Relaxed structures from a DFT study of CCHCHCHC adsorbed on Ir(211)

They can include metastable forms and reference structures, such as a clean host or a free molecule. Learned potentials proposed many of the starting structures, and made any amorphous part.

A slab (C5H3Ir72), relaxed in rev-vdW-DF2 with the first 36 atoms held:
80
Lattice="10.5678 0 0 -2.1136 10.3543 0 0 0 25" pbc="T T F"
Ir 9.511 0.863 6
Ir 7.397 2.589 6
Ir 5.284 4.314 6
Ir 3.17 6.04 6
Ir 1.057 7.766 6
Ir -1.057 9.492 6
Ir 3.523 0 6.788
Ir 1.409 1.726 6.788
Ir -0.705 3.451 6.788
Ir 7.75 5.177 6.788
Ir 5.636 6.903 6.788
Ir 3.523 8.629 6.788
Ir 5.988 0.863 7.575
Ir 3.875 2.589 7.575
Ir 1.761 4.314 7.575
Ir -0.352 6.04 7.575
Ir 8.102 7.766 7.575
Ir 5.988 9.492 7.575
Ir 0 0 8.363
Ir 8.454 1.726 8.363
Ir 6.341 3.451 8.363
Ir 4.227 5.177 8.363
Ir 2.114 6.903 8.363
Ir 0 8.629 8.363
Ir 2.466 0.863 9.151
Ir 0.352 2.589 9.151
Ir 8.806 4.314 9.151
Ir 6.693 6.04 9.151
Ir 4.579 7.766 9.151
Ir 2.466 9.492 9.151
Ir 7.045 0 9.938
Ir 4.932 1.726 9.938
Ir 2.818 3.451 9.938
Ir 0.705 5.177 9.938
Ir -1.409 6.903 9.938
Ir 7.045 8.629 9.938
Ir 9.494 0.842 10.717
Ir 7.385 2.57 10.716
Ir 5.27 4.296 10.72
Ir 3.155 6.023 10.72
Ir 1.041 7.75 10.716
Ir -1.074 9.47 10.717
Ir 1.393 1.706 11.46
Ir 9.848 3.429 11.46
Ir 7.735 5.147 11.467
Ir 5.616 6.879 11.467
Ir 3.496 8.608 11.467
Ir 1.39 10.335 11.46
Ir 5.995 0.884 12.263
Ir 3.88 2.591 12.257
Ir 1.762 4.32 12.257
Ir -0.332 6.051 12.263
Ir 8.115 7.764 12.262
Ir 5.984 9.504 12.262
Ir 8.453 1.732 13.142
Ir 6.346 3.45 13.129
Ir 4.231 5.182 13.12
Ir 2.111 6.907 13.129
Ir 0.006 8.629 13.142
Ir 0 0.001 13.155
Ir 2.432 0.824 13.76
Ir 0.321 2.548 13.76
Ir 8.818 4.312 13.788
Ir 6.69 6.04 13.787
Ir 4.58 7.763 13.787
Ir 2.461 9.502 13.788
Ir 9.114 6.83 14.507
Ir 6.993 8.564 14.502
Ir 4.869 10.296 14.507
Ir 4.845 1.684 14.591
Ir 2.8 3.43 14.638
Ir 0.681 5.084 14.591
C 4.019 2.723 16.033
C 1.864 4.482 16.033
C 4.057 2.988 17.389
C 2.116 4.572 17.389
H 4.824 2.504 18.001
C 3.152 3.861 18.016
H 1.489 5.227 18.001
H 3.269 4.003 19.093

A slab (C5H3Ir72), relaxed in rev-vdW-DF2 with the first 36 atoms held:
80
Lattice="10.5678 0 0 -2.1136 10.3543 0 0 0 25" pbc="T T F"
Ir 9.511 0.863 6
Ir 7.397 2.589 6
Ir 5.284 4.314 6
Ir 3.17 6.04 6
Ir 1.057 7.766 6
Ir -1.057 9.492 6
Ir 3.523 0 6.788
Ir 1.409 1.726 6.788
Ir -0.705 3.451 6.788
Ir 7.75 5.177 6.788
Ir 5.636 6.903 6.788
Ir 3.523 8.629 6.788
Ir 5.988 0.863 7.575
Ir 3.875 2.589 7.575
Ir 1.761 4.314 7.575
Ir -0.352 6.04 7.575
Ir 8.102 7.766 7.575
Ir 5.988 9.492 7.575
Ir 0 0 8.363
Ir 8.454 1.726 8.363
Ir 6.341 3.451 8.363
Ir 4.227 5.177 8.363
Ir 2.114 6.903 8.363
Ir 0 8.629 8.363
Ir 2.466 0.863 9.151
Ir 0.352 2.589 9.151
Ir 8.806 4.314 9.151
Ir 6.693 6.04 9.151
Ir 4.579 7.766 9.151
Ir 2.466 9.492 9.151
Ir 7.045 0 9.938
Ir 4.932 1.726 9.938
Ir 2.818 3.451 9.938
Ir 0.705 5.177 9.938
Ir -1.409 6.903 9.938
Ir 7.045 8.629 9.938
Ir 9.508 0.851 10.704
Ir 7.405 2.559 10.691
Ir 5.275 4.304 10.686
Ir 3.14 6.041 10.691
Ir 1.046 7.761 10.704
Ir -1.059 9.488 10.713
Ir 1.392 1.702 11.469
Ir 9.839 3.436 11.49
Ir 7.74 5.167 11.467
Ir 5.628 6.891 11.467
Ir 3.512 8.601 11.49
Ir 1.389 10.333 11.469
Ir -0.362 6.061 12.247
Ir 6.01 9.486 12.247
Ir 5.988 0.863 12.266
Ir 3.874 2.587 12.257
Ir 1.761 4.315 12.266
Ir 8.097 7.76 12.256
Ir 6.334 3.39 13.003
Ir 4.168 5.158 13.003
Ir 8.492 1.672 13.121
Ir 2.053 6.929 13.121
Ir -0.006 8.64 13.152
Ir -2.101 10.35 13.153
Ir 2.484 0.885 13.807
Ir 0.367 2.585 13.803
Ir 2.459 9.505 13.803
Ir 8.787 4.252 13.937
Ir 4.523 7.734 13.937
Ir 6.652 5.99 14.009
Ir 0.624 5.122 14.5
Ir 9.119 6.86 14.513
Ir 7.011 8.581 14.513
Ir 4.893 10.265 14.499
Ir 4.974 1.728 14.571
Ir 2.812 3.493 14.571
C 6.946 4.125 14.802
C 4.767 5.906 14.802
C 6.144 3.326 15.739
C 4.144 4.96 15.738
C 4.824 3.753 16.169
H 6.701 2.69 16.437
H 3.409 5.379 16.436
H 4.451 3.295 17.087

A slab (C5H3Ir72), relaxed in rev-vdW-DF2 with the first 36 atoms held:
80
Lattice="10.5678 0 0 -2.1136 10.3543 0 0 0 25" pbc="T T F"
Ir 9.511 0.863 6
Ir 7.397 2.589 6
Ir 5.284 4.314 6
Ir 3.17 6.04 6
Ir 1.057 7.766 6
Ir -1.057 9.492 6
Ir 3.523 0 6.788
Ir 1.409 1.726 6.788
Ir -0.705 3.451 6.788
Ir 7.75 5.177 6.788
Ir 5.636 6.903 6.788
Ir 3.523 8.629 6.788
Ir 5.988 0.863 7.575
Ir 3.875 2.589 7.575
Ir 1.761 4.314 7.575
Ir -0.352 6.04 7.575
Ir 8.102 7.766 7.575
Ir 5.988 9.492 7.575
Ir 0 0 8.363
Ir 8.454 1.726 8.363
Ir 6.341 3.451 8.363
Ir 4.227 5.177 8.363
Ir 2.114 6.903 8.363
Ir 0 8.629 8.363
Ir 2.466 0.863 9.151
Ir 0.352 2.589 9.151
Ir 8.806 4.314 9.151
Ir 6.693 6.04 9.151
Ir 4.579 7.766 9.151
Ir 2.466 9.492 9.151
Ir 7.045 0 9.938
Ir 4.932 1.726 9.938
Ir 2.818 3.451 9.938
Ir 0.705 5.177 9.938
Ir -1.409 6.903 9.938
Ir 7.045 8.629 9.938
Ir 9.501 0.854 10.713
Ir 7.391 2.577 10.713
Ir 5.272 4.292 10.714
Ir 3.157 6.02 10.717
Ir 1.04 7.749 10.717
Ir -1.076 9.476 10.714
Ir 1.396 1.703 11.447
Ir 7.73 5.159 11.447
Ir 9.854 3.44 11.45
Ir 5.61 6.884 11.471
Ir 3.506 8.608 11.504
Ir 1.396 10.324 11.472
Ir 6.01 0.878 12.255
Ir 3.889 2.578 12.259
Ir 1.766 4.314 12.255
Ir -0.354 6.045 12.255
Ir 8.089 7.777 12.259
Ir 5.999 9.516 12.255
Ir 10.558 0.008 13.137
Ir 8.463 1.736 13.123
Ir 6.351 3.443 13.137
Ir 4.234 5.157 13.138
Ir 2.097 6.883 13.137
Ir -0.021 8.631 13.138
Ir 2.414 0.863 13.768
Ir 0.348 2.591 13.782
Ir 8.809 4.311 13.782
Ir 6.704 5.99 13.767
Ir 4.545 7.679 13.815
Ir 2.388 9.44 13.816
Ir 2.77 3.383 14.504
Ir 0.652 5.113 14.501
Ir 9.101 6.843 14.504
Ir 7.055 0.012 14.595
Ir 4.838 1.736 14.579
Ir 7.074 8.539 14.579
C 5.315 0.08 15.556
C 5.355 8.674 15.556
C 4.475 7.814 16.277
C 2.534 9.401 16.279
C 3.163 8.189 16.642
H 4.867 6.871 16.668
H 1.533 9.597 16.671
H 2.572 7.467 17.21

A slab (C5H3Ir72), relaxed in rev-vdW-DF2 with the first 36 atoms held:
80
Lattice="10.5678 0 0 -2.1136 10.3543 0 0 0 25" pbc="T T F"
Ir 9.511 0.863 6
Ir 7.397 2.589 6
Ir 5.284 4.314 6
Ir 3.17 6.04 6
Ir 1.057 7.766 6
Ir -1.057 9.492 6
Ir 3.523 0 6.788
Ir 1.409 1.726 6.788
Ir -0.705 3.451 6.788
Ir 7.75 5.177 6.788
Ir 5.636 6.903 6.788
Ir 3.523 8.629 6.788
Ir 5.988 0.863 7.575
Ir 3.875 2.589 7.575
Ir 1.761 4.314 7.575
Ir -0.352 6.04 7.575
Ir 8.102 7.766 7.575
Ir 5.988 9.492 7.575
Ir 0 0 8.363
Ir 8.454 1.726 8.363
Ir 6.341 3.451 8.363
Ir 4.227 5.177 8.363
Ir 2.114 6.903 8.363
Ir 0 8.629 8.363
Ir 2.466 0.863 9.151
Ir 0.352 2.589 9.151
Ir 8.806 4.314 9.151
Ir 6.693 6.04 9.151
Ir 4.579 7.766 9.151
Ir 2.466 9.492 9.151
Ir 7.045 0 9.938
Ir 4.932 1.726 9.938
Ir 2.818 3.451 9.938
Ir 0.705 5.177 9.938
Ir -1.409 6.903 9.938
Ir 7.045 8.629 9.938
Ir 9.483 0.854 10.691
Ir 7.392 2.587 10.701
Ir 5.283 4.31 10.701
Ir 3.166 6.013 10.693
Ir 1.052 7.742 10.691
Ir -1.081 9.483 10.689
Ir 1.392 1.701 11.473
Ir 9.845 3.43 11.46
Ir 7.735 5.158 11.456
Ir 5.619 6.881 11.462
Ir 3.501 8.607 11.477
Ir 1.391 10.332 11.473
Ir 5.993 0.882 12.246
Ir 3.894 2.6 12.245
Ir 1.768 4.336 12.261
Ir -0.359 6.04 12.253
Ir 8.104 7.756 12.252
Ir 6.009 9.501 12.263
Ir 8.456 1.726 13.127
Ir 6.333 3.445 13.136
Ir 4.224 5.183 13.128
Ir 10.535 0.032 13.151
Ir 2.144 6.881 13.164
Ir -0.007 8.631 13.17
Ir 0.325 2.626 13.794
Ir 8.783 4.29 13.788
Ir 6.678 6.016 13.788
Ir 4.625 7.75 13.799
Ir 2.435 0.893 13.93
Ir 2.496 9.466 13.936
Ir 4.872 1.654 14.496
Ir 2.76 3.4 14.499
Ir 0.66 5.097 14.538
Ir 6.997 8.572 14.542
Ir 4.891 10.289 14.5
Ir 9.047 6.758 14.589
C 1.281 7.989 14.629
C -0.894 9.779 14.623
C 0.624 7.395 15.774
C -1.374 9.05 15.776
C -0.683 7.849 16.244
H 1.23 6.841 16.506
H 8.574 9.573 16.516
H -0.99 7.474 17.225

A slab (C5H3Ir72), relaxed in rev-vdW-DF2 with the first 36 atoms held:
80
Lattice="10.5678 0 0 -2.1136 10.3543 0 0 0 25" pbc="T T F"
Ir 9.511 0.863 6
Ir 7.397 2.589 6
Ir 5.284 4.314 6
Ir 3.17 6.04 6
Ir 1.057 7.766 6
Ir -1.057 9.492 6
Ir 3.523 0 6.788
Ir 1.409 1.726 6.788
Ir -0.705 3.451 6.788
Ir 7.75 5.177 6.788
Ir 5.636 6.903 6.788
Ir 3.523 8.629 6.788
Ir 5.988 0.863 7.575
Ir 3.875 2.589 7.575
Ir 1.761 4.314 7.575
Ir -0.352 6.04 7.575
Ir 8.102 7.766 7.575
Ir 5.988 9.492 7.575
Ir 0 0 8.363
Ir 8.454 1.726 8.363
Ir 6.341 3.451 8.363
Ir 4.227 5.177 8.363
Ir 2.114 6.903 8.363
Ir 0 8.629 8.363
Ir 2.466 0.863 9.151
Ir 0.352 2.589 9.151
Ir 8.806 4.314 9.151
Ir 6.693 6.04 9.151
Ir 4.579 7.766 9.151
Ir 2.466 9.492 9.151
Ir 7.045 0 9.938
Ir 4.932 1.726 9.938
Ir 2.818 3.451 9.938
Ir 0.705 5.177 9.938
Ir -1.409 6.903 9.938
Ir 7.045 8.629 9.938
Ir 9.5 0.841 10.714
Ir 7.384 2.568 10.717
Ir 5.267 4.297 10.717
Ir 3.151 6.024 10.714
Ir 1.047 7.757 10.713
Ir -1.063 9.48 10.713
Ir 1.389 1.708 11.447
Ir 3.51 8.606 11.447
Ir 9.837 3.433 11.471
Ir 7.733 5.157 11.504
Ir 5.623 6.873 11.472
Ir 1.4 10.343 11.45
Ir 5.994 0.863 12.255
Ir 3.874 2.594 12.256
Ir 1.748 4.326 12.259
Ir -0.342 6.064 12.255
Ir 8.124 7.781 12.255
Ir 6.002 9.481 12.258
Ir 8.461 1.706 13.138
Ir 6.325 3.432 13.137
Ir 4.206 5.18 13.138
Ir 2.104 6.911 13.137
Ir 0.009 8.639 13.124
Ir -2.104 10.346 13.137
Ir 2.469 0.859 13.782
Ir 0.363 2.538 13.768
Ir 8.772 4.228 13.815
Ir 6.615 5.989 13.816
Ir 4.528 7.766 13.768
Ir 2.462 9.494 13.782
Ir 4.879 1.661 14.501
Ir 2.76 3.391 14.504
Ir 4.884 10.286 14.504
Ir 0.733 5.087 14.578
Ir -1.4 6.914 14.594
Ir 6.951 8.638 14.578
C -0.985 5.223 15.557
C 7.428 6.982 15.557
C 8.705 4.366 16.285
C 6.765 5.952 16.286
H 9.098 3.422 16.675
C 7.396 4.743 16.653
H 5.763 6.149 16.678
H 6.806 4.022 17.224
